Relaxed crystal structures

Li2UO4 (C2/m), relaxed in r2SCAN:
{"group": "C2/m", "cell": {"a": 12.237, "b": 3.494, "c": 4.982, "beta": 124.2}, "sites": [["U", "2a", 0, 0, 0], ["Li", "4i", 0.6639, 0, 0.7668], ["O", "4i", 0.141, 0, 0.9294], ["O", "4i", 0.4177, 0, 0.6903]]}

Li2UO4 (Pbam), relaxed in r2SCAN:
{"group": "Pbam", "cell": {"a": 4.922, "b": 9.38, "c": 3.535}, "sites": [["U", "2a", 0, 0, 0], ["Li", "4h", 0.0297, 0.3175, 0.5], ["O", "4h", 0.1557, 0.114, 0.5], ["O", "4g", 0.1965, 0.3742, 0]]}

NaLiUO4 (Pmc21), relaxed in r2SCAN:
{"group": "Pmc2_1", "cell": {"a": 3.514, "b": 9.78, "c": 5.301}, "sites": [["U", "2a", 0, 0.7662, 0], ["Li", "2b", 0.5, 0.0615, 0.0428], ["Na", "2b", 0.5, 0.451, 0.9758], ["O", "2a", 0, 0.9069, 0.7484], ["O", "2a", 0, 0.6076, 0.2146], ["O", "2b", 0.5, 0.856, 0.1874], ["O", "2b", 0.5, 0.6792, 0.8178]]}

Li2UO4 (C2/m), relaxed in r2SCAN:
{"group": "C2/m", "cell": {"a": 19.126, "b": 3.512, "c": 4.989, "beta": 91.02}, "sites": [["U", "4i", 0.1227, 0, 0.3471], ["Li", "4i", 0.7077, 0, 0.8724], ["Li", "4i", 0.5373, 0, 0.7965], ["O", "4i", 0.1894, 0, 0.0575], ["O", "4i", 0.0638, 0, 0.6516], ["O", "4i", 0.6733, 0, 0.5123], ["O", "4i", 0.5672, 0, 0.1772]]}
